Relaxed point defects in Zr3GeO8 (I-42m)

Each is one defect in a periodic cell, named by the atoms that it adds and removes. Nearby atoms may have rearranged, and its site needn't be the most stable one. Unless it was free, the lattice is the bulk crystal's, which may come from another functional.

Ge in place of one O atom (Ge6O39Zr15, charge +6), loosely relaxed in r2SCAN:
60
Lattice="7.5223 2.5074 -5.2467 -2.5074 7.5223 -5.2467 7.5223 2.5074 5.2467" pbc="T T T"
O 4.066 9.117 -8.604
Zr 5.028 7.227 -7.961
Zr 7.816 10.033 -7.952
Ge 4.969 9.96 -7.265
O 6.368 8.765 -7.032
O 1.465 8.439 -6.837
O 6.044 6.195 -6.281
O 8.97 9.005 -6.303
O 3.996 8.942 -6.022
Zr 2.461 7.378 -5.321
Zr 7.537 7.613 -5.307
Ge 5.052 5.093 -5.237
Ge 9.97 9.956 -5.125
O 6.406 9.348 -4.53
Ge 4.69 9.624 -4.499
O -1.106 6.097 -4.398
O 6.242 4.132 -4.306
O 8.897 6.073 -4.254
O 4.028 6.205 -4.273
O 11.238 8.977 -4.297
O 9.045 11.197 -4.212
O 1.599 6.441 -3.703
O 8.703 8.623 -3.745
O 3.58 3.65 -3.642
O 11.507 6.497 -3.568
O 6.499 6.871 -3.627
O 3.57 8.621 -3.503
O 8.484 3.468 -3.135
Zr 7.424 5.316 -2.768
Zr 4.722 2.444 -2.592
Zr 2.461 4.971 -2.601
Zr 9.959 7.451 -2.59
Zr 7.515 9.942 -2.648
Zr 4.896 7.384 -2.407
O 5.879 9.084 -1.806
O 6.297 3.815 -1.66
O 10.976 8.992 -1.683
O 0.958 4.065 -1.627
O 4.046 5.786 -1.597
O 8.997 5.88 -1.604
O 10.893 4.024 -1.514
O 8.535 8.496 -1.055
O 6.413 6.401 -1.03
O 3.617 3.446 -0.94
O 11.475 6.488 -0.912
O 3.551 8.515 -0.861
O 1.367 1.413 -0.793
Zr 4.989 10.013 -0.053
Ge 7.486 7.46 -0.011
Ge 2.502 2.476 0.078
Zr 5.028 4.935 0.057
Zr 10.073 5.136 0.118
O 3.551 1.378 1.049
O 6.531 3.674 1.038
O 8.607 6.465 0.966
O 6.132 5.963 1.558
O 9.182 4.147 1.799
Zr 7.568 4.969 2.68
Zr 4.878 2.589 2.835
O 6.475 3.505 3.635

Ge in place of one O atom (Ge6O39Zr15, charge -2), loosely relaxed in r2SCAN:
60
Lattice="7.5223 2.5074 -5.2467 -2.5074 7.5223 -5.2467 7.5223 2.5074 5.2467" pbc="T T T"
O 4.12 9.096 -8.777
Zr 5.007 7.507 -7.86
Zr 7.522 10.049 -7.941
O 6.591 8.366 -6.98
O 1.47 8.469 -6.953
O 6.107 6.058 -6.203
O 3.77 8.8 -6.192
O 8.986 8.932 -6.195
Zr 2.443 7.438 -5.286
Zr 7.509 7.534 -5.252
Ge 10.028 10.054 -5.279
Ge 5.065 5.022 -5.196
Ge 4.67 9.701 -4.901
O 6.13 3.897 -4.304
O -1.032 6.136 -4.312
O 3.965 6.108 -4.311
O 8.945 6.161 -4.343
O 11.124 9.014 -4.312
O 9.055 11.185 -4.304
O 6.054 8.727 -4.159
O 8.704 3.663 -3.823
O 6.492 6.449 -3.599
O 1.61 6.527 -3.574
O 11.452 6.574 -3.585
O 3.62 8.629 -3.631
O 8.507 8.594 -3.639
O 3.551 3.542 -3.534
Zr 7.592 4.966 -2.668
Zr 9.969 7.577 -2.679
Zr 5.024 2.489 -2.593
Zr 2.505 5.003 -2.594
Zr 5.083 7.476 -2.588
Zr 7.467 10.064 -2.647
O 0.997 4.012 -1.667
O 11.094 4.047 -1.748
O 5.875 4.085 -1.705
O 3.996 6.015 -1.652
O 9.092 6.084 -1.72
O 11.019 8.981 -1.675
O 6.009 9.051 -1.645
O 1.443 1.442 -1.004
O 6.404 6.503 -0.951
O 11.592 6.454 -0.97
O 3.609 8.606 -0.956
O 8.566 8.584 -0.962
Ge 8.505 3.425 -0.865
O 3.55 3.551 -0.911
Zr 0.031 0.011 -0.014
Ge 2.468 2.467 0.044
Zr 4.984 5.003 -0.006
Zr 10.13 5.104 -0.009
Ge 7.513 7.506 0.014
O 3.67 1.437 0.894
O 8.632 6.505 0.962
O 6.213 3.577 1.064
O 6.032 6.045 1.623
O 9.067 4.094 1.734
Zr 7.527 5.044 2.621
Zr 5.006 2.619 2.652
O 6.601 3.5 3.588

Ge in place of one O atom (Ge6O39Zr15, charge -4), loosely relaxed in r2SCAN:
60
Lattice="7.5223 2.5074 -5.2467 -2.5074 7.5223 -5.2467 7.5223 2.5074 5.2467" pbc="T T T"
O 4.085 9.033 -8.853
Zr 7.51 9.971 -7.954
Zr 4.896 7.439 -7.908
O 6.492 8.307 -7.107
O 1.503 8.507 -6.867
O 8.796 8.708 -6.365
O 3.774 8.839 -6.253
O 6.062 6.033 -6.216
Zr 2.467 7.461 -5.272
Zr 7.468 7.511 -5.337
Ge 9.964 10.087 -5.327
Ge 5.084 5.025 -5.105
Ge 4.675 9.707 -4.95
O -0.97 6.201 -4.415
O 6.163 3.859 -4.287
O 4.013 6.202 -4.308
O 8.935 6.153 -4.328
O 5.91 8.497 -4.336
O 11.201 8.831 -4.185
O 8.661 3.623 -3.736
O 3.581 8.645 -3.684
O 8.456 8.625 -3.696
O 6.495 6.356 -3.56
O 1.648 6.562 -3.599
O 3.624 3.75 -3.492
O 11.431 6.463 -3.527
Zr 9.944 7.601 -2.739
Zr 7.57 10.208 -2.693
Zr 5.031 2.506 -2.616
Zr 7.609 4.941 -2.599
Zr 5.076 7.489 -2.615
Zr 2.424 5.043 -2.517
O 6.112 9.087 -1.817
O 11.129 4.001 -1.683
O 5.914 4.089 -1.674
O 9.096 6.104 -1.708
O 1.003 3.861 -1.639
O 3.96 6.04 -1.607
O 10.98 8.962 -1.634
O 3.805 8.71 -1.095
O 6.408 6.518 -0.966
O 8.613 8.595 -1.01
O 1.509 1.374 -0.942
O 3.554 3.548 -0.877
O 11.619 6.448 -0.894
Ge 8.668 3.399 -0.761
Ge 7.541 7.53 -0.057
Zr 5.081 10.013 -0.092
Zr 4.957 4.994 0.042
Ge 2.479 2.467 0.085
Zr 10.156 5.215 0.092
O 3.632 1.403 0.942
O 8.655 6.588 0.96
O 6.212 3.574 1.073
O 11.432 3.917 1.177
O 6.082 6.085 1.566
O 9.012 4.198 1.796
Zr 7.442 5.049 2.617
Zr 5.034 2.554 2.708
O 6.589 3.557 3.613

Ge in place of one O atom (Ge6O39Zr15, charge +3, atomic moments summing to 0.8 μB), loosely relaxed in r2SCAN:
60
Lattice="7.5223 2.5074 -5.2467 -2.5074 7.5223 -5.2467 7.5223 2.5074 5.2467" pbc="T T T"
O 3.994 9.061 -8.875
Zr 4.901 7.484 -7.967
Zr 7.616 10.029 -7.98
O 1.431 8.552 -6.906
O 6.392 8.667 -6.827
O 3.807 8.778 -6.306
O 6.115 6.134 -6.221
O 8.931 8.981 -6.216
Ge 5.277 9.341 -5.567
Zr 2.451 7.461 -5.293
Ge 9.979 10.082 -5.266
Zr 7.521 2.528 -5.229
Ge 5.069 5.092 -5.208
Zr 7.66 7.469 -5.208
O 6.13 3.997 -4.269
O 8.946 6.05 -4.302
O -1.028 6.147 -4.275
O 3.939 6.138 -4.314
O 11.092 9.022 -4.326
O 8.937 11.153 -4.283
O 6.206 8.789 -4.204
O 3.563 8.628 -3.68
O 1.564 6.524 -3.616
O 6.474 6.523 -3.639
O 11.498 6.525 -3.568
O 8.565 8.533 -3.592
O 3.587 3.558 -3.539
O 8.485 3.476 -3.422
Zr 7.481 5.118 -2.728
Zr 5.044 2.5 -2.571
Zr 2.527 5.032 -2.613
Zr 9.993 7.487 -2.597
Zr 4.975 7.575 -2.623
Zr 7.499 10.017 -2.635
O 0.987 4.079 -1.671
O 9.064 5.938 -1.664
O 4.033 6.02 -1.676
O 11.001 8.973 -1.692
O 6.15 3.984 -1.555
O 10.93 4.026 -1.625
O 5.991 9.061 -1.647
O 6.458 6.445 -0.951
O 3.532 8.615 -0.999
O 8.569 8.585 -0.974
O 1.383 1.482 -0.941
O 3.587 3.609 -0.93
O 11.527 6.495 -0.915
Ge 2.536 2.489 -0.016
Ge 7.717 4.043 -0.049
Zr 4.89 5.093 0.036
Zr 10.234 5.21 0.046
Ge 7.506 7.526 0.015
O 8.657 6.492 0.934
O 3.546 1.388 0.963
O 6.348 3.842 1.059
O 8.928 4.022 1.563
O 6.038 6.139 1.646
Zr 5.004 2.497 2.625
Zr 7.425 5.062 2.743
O 6.501 3.501 3.618

Ge in place of one O atom (Ge6O39Zr15, charge +1, atomic moments summing to 0.7 μB), loosely relaxed in r2SCAN:
60
Lattice="7.5223 2.5074 -5.2467 -2.5074 7.5223 -5.2467 7.5223 2.5074 5.2467" pbc="T T T"
O 4.005 9.037 -8.871
Zr 4.919 7.489 -7.943
Zr 7.617 10.047 -7.908
O 1.421 8.548 -6.92
O 6.373 8.65 -6.809
O 3.8 8.748 -6.31
O 6.102 6.113 -6.209
O 8.917 8.984 -6.202
Ge 5.234 9.41 -5.532
Zr 2.448 7.467 -5.287
Ge 10.009 10.062 -5.273
Zr 7.535 2.536 -5.201
Ge 5.059 5.049 -5.207
Zr 7.619 7.454 -5.199
O 6.114 3.95 -4.272
O 3.929 6.106 -4.323
O 8.93 6.054 -4.304
O -1.017 6.167 -4.26
O 11.116 8.998 -4.333
O 8.951 11.137 -4.311
O 6.175 8.716 -4.209
O 3.555 8.572 -3.668
O 3.562 3.533 -3.558
O 6.478 6.456 -3.612
O 1.577 6.566 -3.57
O 8.554 8.531 -3.603
O 8.478 3.485 -3.38
Zr 10.034 7.504 -2.658
Zr 5.015 2.49 -2.609
Zr 2.524 5.013 -2.63
Zr 7.497 5.1 -2.617
Zr 5.002 7.548 -2.608
Zr 7.506 10.003 -2.633
O 0.954 4.09 -1.686
O 10.999 4.072 -1.698
O 4.023 6.011 -1.679
O 9.075 6.047 -1.696
O 10.999 8.976 -1.701
O 5.963 9.114 -1.67
O 6.011 3.988 -1.632
O 3.556 3.609 -0.957
O 11.546 6.503 -0.984
O 6.388 6.582 -0.979
O 3.563 8.605 -0.993
O 8.535 8.646 -0.971
O 1.375 1.495 -0.907
Ge 2.536 2.508 -0.001
Ge 7.807 4.082 -0.024
Zr 4.987 5.054 0.016
Zr 10.216 5.187 -0.023
Ge 7.515 7.551 0.022
O 3.547 1.381 0.938
O 8.719 6.589 0.928
O 6.313 3.727 1.16
O 3.954 3.996 1.61
O 8.93 4.021 1.63
O 6.064 6.132 1.638
Zr 5.082 2.532 2.583
Zr 7.429 5.033 2.751
O 6.516 3.51 3.678

Ge in place of one O atom (Ge6O39Zr15, charge +5, atomic moments summing to 0.7 μB), loosely relaxed in r2SCAN:
60
Lattice="7.5223 2.5074 -5.2467 -2.5074 7.5223 -5.2467 7.5223 2.5074 5.2467" pbc="T T T"
O 4.144 9.186 -8.521
Zr 7.785 10.011 -7.956
Zr 5.02 7.281 -7.932
O 6.41 8.689 -7.017
O 1.443 8.437 -6.841
O 6.047 6.181 -6.287
O 8.966 9.003 -6.276
O 3.908 8.901 -6.036
Zr 2.459 7.378 -5.321
Zr 7.531 7.604 -5.309
Ge 5.046 5.091 -5.248
Ge 9.989 9.98 -5.152
Ge 4.672 9.662 -4.585
O -1.061 6.122 -4.37
O 6.333 9.195 -4.411
O 6.24 4.117 -4.344
O 8.9 6.07 -4.268
O 4.01 6.182 -4.278
O 11.229 9.002 -4.291
O 9.058 11.19 -4.212
O 1.611 6.454 -3.677
O 8.675 8.599 -3.718
O 3.574 3.61 -3.628
O 11.502 6.509 -3.571
O 6.491 6.792 -3.64
O 3.605 8.659 -3.514
O 8.478 3.465 -3.237
Zr 7.417 5.289 -2.765
Zr 4.772 2.427 -2.576
Zr 2.487 4.968 -2.598
Zr 9.952 7.446 -2.594
Zr 7.498 9.932 -2.642
Zr 4.929 7.423 -2.439
Ge 7.557 2.551 -1.864
O 6.159 3.875 -1.72
O 10.981 8.976 -1.682
O 5.92 9.059 -1.73
O 0.97 4.054 -1.639
O 4.022 5.864 -1.593
O 8.998 5.87 -1.614
O 10.904 4.012 -1.532
O 6.42 6.412 -1.02
O 8.555 8.491 -1.035
O 3.604 3.468 -0.945
O 11.481 6.468 -0.91
O 3.56 8.559 -0.856
O 1.379 1.421 -0.823
Zr 5.027 4.953 0.034
Ge 7.488 7.463 -0.002
Ge 2.507 2.475 0.072
Zr 10.068 5.11 0.103
O 3.558 1.37 1.036
O 6.488 3.688 1.021
O 8.617 6.46 0.96
O 6.119 6 1.561
O 9.134 4.088 1.733
Zr 7.562 4.977 2.654
Zr 4.895 2.589 2.813
O 6.504 3.498 3.61
Zr 7.516 2.518 5.236

Ge in place of one O atom (Ge6O39Zr15, charge -1, atomic moments summing to 0.7 μB), loosely relaxed in r2SCAN:
60
Lattice="7.5223 2.5074 -5.2467 -2.5074 7.5223 -5.2467 7.5223 2.5074 5.2467" pbc="T T T"
O 4.108 9.08 -8.782
Zr 5.014 7.502 -7.871
Zr 7.584 10.035 -7.918
O 6.559 8.427 -6.969
O 1.451 8.478 -6.956
O 6.106 6.085 -6.213
O 3.76 8.811 -6.201
O 8.983 8.951 -6.212
Zr 2.431 7.437 -5.306
Zr 7.507 7.54 -5.264
Ge 10.037 10.057 -5.28
Ge 5.076 5.045 -5.198
Zr -2.472 7.533 -5.239
Ge 4.637 9.67 -4.88
O 6.136 3.919 -4.308
O -1.02 6.123 -4.311
O 3.959 6.114 -4.313
O 8.922 6.12 -4.346
O 11.125 9.002 -4.321
O 9.059 11.189 -4.31
O 6.044 8.722 -4.154
O 8.611 3.561 -3.658
O 8.506 8.589 -3.654
O 3.554 3.537 -3.558
O 1.609 6.533 -3.58
O 6.499 6.462 -3.599
O 11.441 6.561 -3.605
O 3.592 8.623 -3.627
Zr 7.561 5.011 -2.66
Zr 9.975 7.583 -2.688
Zr 7.465 10.047 -2.652
Zr 5.027 2.474 -2.607
Zr 2.522 5.002 -2.607
Zr 5.073 7.491 -2.574
O 0.995 4.028 -1.68
O 5.916 4.055 -1.71
O 11.103 4.06 -1.734
O 4.011 6.005 -1.658
O 9.105 6.078 -1.724
O 11.018 8.988 -1.685
O 6.015 9.052 -1.636
O 1.435 1.45 -0.966
O 6.425 6.485 -0.965
O 11.599 6.471 -0.972
O 3.623 8.603 -0.957
O 8.571 8.579 -0.977
O 3.565 3.563 -0.938
Ge 8.508 3.434 -0.777
Ge 2.495 2.496 0.021
Zr 4.995 5.003 -0.011
Zr 10.172 5.137 -0.024
Ge 7.522 7.502 0.007
O 3.615 1.413 0.902
O 8.654 6.506 0.951
O 6.209 3.575 1.064
O 6.042 6.038 1.619
O 9.037 4.052 1.668
Zr 7.533 5.043 2.618
Zr 5.013 2.642 2.66
O 6.606 3.508 3.592

Ge in place of one O atom (Ge6O39Zr15, charge -3, atomic moments summing to 0.8 μB), loosely relaxed in r2SCAN:
60
Lattice="7.5223 2.5074 -5.2467 -2.5074 7.5223 -5.2467 7.5223 2.5074 5.2467" pbc="T T T"
O 4.132 9.079 -8.793
Zr 4.95 7.471 -7.888
Zr 7.509 10.009 -7.946
O 6.549 8.329 -7.058
O 1.475 8.507 -6.897
O 8.912 8.774 -6.265
O 6.079 6.035 -6.222
O 3.76 8.833 -6.216
Zr 2.453 7.459 -5.275
Zr 7.485 7.511 -5.306
Ge 9.987 10.075 -5.325
Ge 5.08 5.024 -5.143
Ge 4.666 9.706 -4.924
O -0.994 6.172 -4.377
O 6.136 3.861 -4.296
O 3.972 6.144 -4.312
O 8.941 6.154 -4.328
O 5.947 8.559 -4.283
O 11.132 8.974 -4.28
O 9.042 11.289 -4.196
O 8.666 3.628 -3.76
O 8.455 8.604 -3.669
O 6.482 6.369 -3.591
O 1.626 6.559 -3.587
O 3.586 8.638 -3.642
O 3.578 3.623 -3.495
O 11.451 6.561 -3.549
Zr 9.942 7.604 -2.713
Zr 7.531 10.143 -2.665
Zr 5.047 2.498 -2.603
Zr 2.455 5.026 -2.556
Zr 7.607 4.952 -2.618
Zr 5.082 7.477 -2.611
O 6.055 9.078 -1.754
O 0.994 3.917 -1.658
O 11.133 3.997 -1.699
O 5.903 4.091 -1.685
O 9.107 6.096 -1.711
O 10.991 8.983 -1.662
O 3.985 6.022 -1.646
O 1.474 1.404 -0.958
O 6.415 6.515 -0.971
O 3.718 8.64 -0.978
O 8.591 8.6 -0.995
O 3.552 3.567 -0.885
O 11.61 6.448 -0.926
Ge 8.605 3.412 -0.789
Zr 4.963 5.016 0.007
Ge 7.535 7.522 -0.031
Zr 5.067 10.026 -0.05
Ge 2.475 2.48 0.055
Zr 10.162 5.162 0.051
O 3.646 1.444 0.931
O 8.654 6.558 0.954
O 6.203 3.577 1.063
O 6.049 6.064 1.583
O 9.066 4.166 1.78
Zr 7.476 5.035 2.611
Zr 5.001 2.601 2.678
O 6.597 3.515 3.593
